Relaxed crystal structures

Mo3I8 (P21/c), relaxed in r2SCAN+rVV10:
{"group": "P2_1/c", "cell": {"a": 11.027, "b": 10.79, "c": 13.187, "beta": 97.92}, "sites": [["Mo", "4e", 0.0575, 0.1369, 0.4314], ["Mo", "4e", 0.0676, 0.0679, 0.6268], ["Mo", "4e", 0.1469, 0.5835, 0.9899], ["I", "4e", 0.0208, 0.6949, 0.433], ["I", "4e", 0.1421, 0.5125, 0.7866], ["I", "4e", 0.1679, 0.1559, 0.831], ["I", "4e", 0.1696, 0.6593, 0.1912], ["I", "4e", 0.2856, 0.126, 0.5539], ["I", "4e", 0.366, 0.7101, 0.9598], ["I", "4e", 0.4093, 0.5745, 0.6178], ["I", "4e", 0.4648, 0.1144, 0.263]]}

MoI2 (Cmce), relaxed in r2SCAN+rVV10:
{"group": "Cmce", "cell": {"a": 15.826, "b": 12.637, "c": 12.634}, "sites": [["Mo", "8d", 0.1184, 0, 0], ["Mo", "8f", 0, 0.0652, 0.1338], ["Mo", "8f", 0, 0.1339, 0.935], ["I", "8d", 0.2969, 0, 0], ["I", "8f", 0, 0.1525, 0.3476], ["I", "16g", 0.1239, 0.0727, 0.7909], ["I", "16g", 0.1245, 0.2089, 0.0726]]}

Mo3I8 (P-3m1), relaxed in r2SCAN+rVV10:
{"group": "P-3m1", "cell": {"a": 8.046, "c": 6.604}, "sites": [["Mo", "3e", 0.5, 0, 0], ["I", "2d", "1/3", "2/3", 0.2421], ["I", "6i", 0.1692, 0.8308, 0.7568]]}
